Relaxed surfaces of Bi2AgO4 (P4/ncc)

Miller indices refer to the conventional cell with roughly a = 8.8 Å, c = 6.0 Å. A slab's termination, or an adsorbate's site, needn't be the most stable one. Unless it was free, the lattice is the bulk crystal's, which may come from another functional.

A (001) slab (8 Ag, 16 Bi and 32 O atoms), relaxed in r2SCAN:
56
Lattice="8.9959 0 0 0 8.9959 0 0 0 25.2618" pbc="T T F"
Ag 2.249 2.249 7.436
O 2.827 0.335 7.606
O 0.335 1.671 7.606
O 4.163 2.827 7.606
O 1.671 4.163 7.606
Bi 4.86 0.527 8.237
Bi 8.634 3.971 8.237
Bi 3.971 4.86 8.237
Bi 0.527 8.634 8.237
O 5.93 4.605 9.185
O 8.889 5.93 9.185
O 4.605 7.564 9.185
O 7.564 8.889 9.185
Ag 6.747 6.747 9.259
O 1.107 0.199 10.212
O 4.299 1.107 10.212
O 0.199 3.391 10.212
O 3.391 4.299 10.212
Ag 2.249 2.249 10.255
Bi 8.208 0.675 11.125
Bi 5.286 3.823 11.125
Bi 0.675 5.286 11.125
Bi 3.823 8.208 11.125
O 7.772 5.03 12.106
O 5.03 5.722 12.106
O 8.464 7.772 12.106
O 5.722 8.464 12.106
Ag 6.747 6.747 12.155
Ag 2.249 2.249 13.106
O 3.273 0.531 13.155
O 0.531 1.225 13.155
O 3.967 3.273 13.155
O 1.225 3.967 13.155
Bi 5.173 0.787 14.136
Bi 8.321 3.711 14.136
Bi 3.711 5.173 14.136
Bi 0.787 8.321 14.136
O 5.607 4.696 15.046
O 8.798 5.607 15.046
Ag 6.747 6.747 15.006
O 4.696 7.886 15.046
O 7.886 8.798 15.046
Ag 2.249 2.249 16.004
O 1.429 0.107 16.077
O 4.391 1.429 16.077
O 0.107 3.069 16.077
O 3.069 4.391 16.077
Bi 8.465 0.363 17.022
Bi 5.029 4.135 17.022
Bi 0.363 5.029 17.022
Bi 4.135 8.465 17.022
O 7.328 4.834 17.656
O 4.834 6.166 17.656
O 8.66 7.328 17.656
O 6.166 8.66 17.656
Ag 6.747 6.747 17.826

A (001) slab (8 Ag, 16 Bi and 32 O atoms), relaxed in r2SCAN:
56
Lattice="8.9959 0 0 0 8.9959 0 0 0 26.1433" pbc="T T F"
Bi 5.44 1.178 7.435
Bi 8.054 3.32 7.435
O 7.493 1.152 7.848
O 6.001 3.346 7.848
O 8.216 5.291 8.347
Ag 6.747 6.747 8.257
O 5.278 8.203 8.347
Ag 2.249 2.249 9.173
O 1.47 0.417 9.283
O 4.131 1.451 9.26
O 0.367 3.047 9.26
O 3.028 4.081 9.283
Bi 8.531 0.578 10.102
Bi 4.963 3.92 10.102
Bi 0.56 5.183 10.093
Bi 3.938 8.311 10.093
O 4.753 5.933 10.943
O 8.741 7.56 10.943
Ag 6.747 6.747 11.133
O 7.724 4.845 11.181
O 5.77 8.649 11.181
O 3.334 0.436 12.15
O 0.394 1.153 12.112
Ag 2.249 2.249 12.089
O 4.103 3.345 12.112
O 1.164 4.062 12.15
Bi 5.227 0.727 13.052
Bi 8.267 3.77 13.052
Bi 3.77 5.225 13.092
Bi 0.728 8.269 13.092
O 5.662 4.934 13.996
O 8.601 5.65 14.034
O 4.893 7.844 14.034
O 7.832 8.56 13.996
Ag 6.747 6.747 14.057
O 1.273 0.347 14.964
Ag 2.249 2.249 15.012
O 3.225 4.151 14.964
O 4.243 1.437 15.204
O 0.255 3.061 15.204
Bi 0.465 5.076 16.043
Bi 4.033 8.418 16.043
Bi 8.437 0.685 16.051
Bi 5.057 3.813 16.051
O 7.526 4.915 16.862
O 4.865 5.949 16.886
O 8.629 7.545 16.886
O 5.968 8.579 16.862
Ag 6.747 6.747 16.973
O 0.78 0.793 17.798
O 3.718 3.705 17.798
Ag 2.249 2.249 17.888
O 1.503 5.65 18.298
O 2.995 7.844 18.298
Bi 3.557 5.676 18.711
Bi 0.941 7.818 18.711
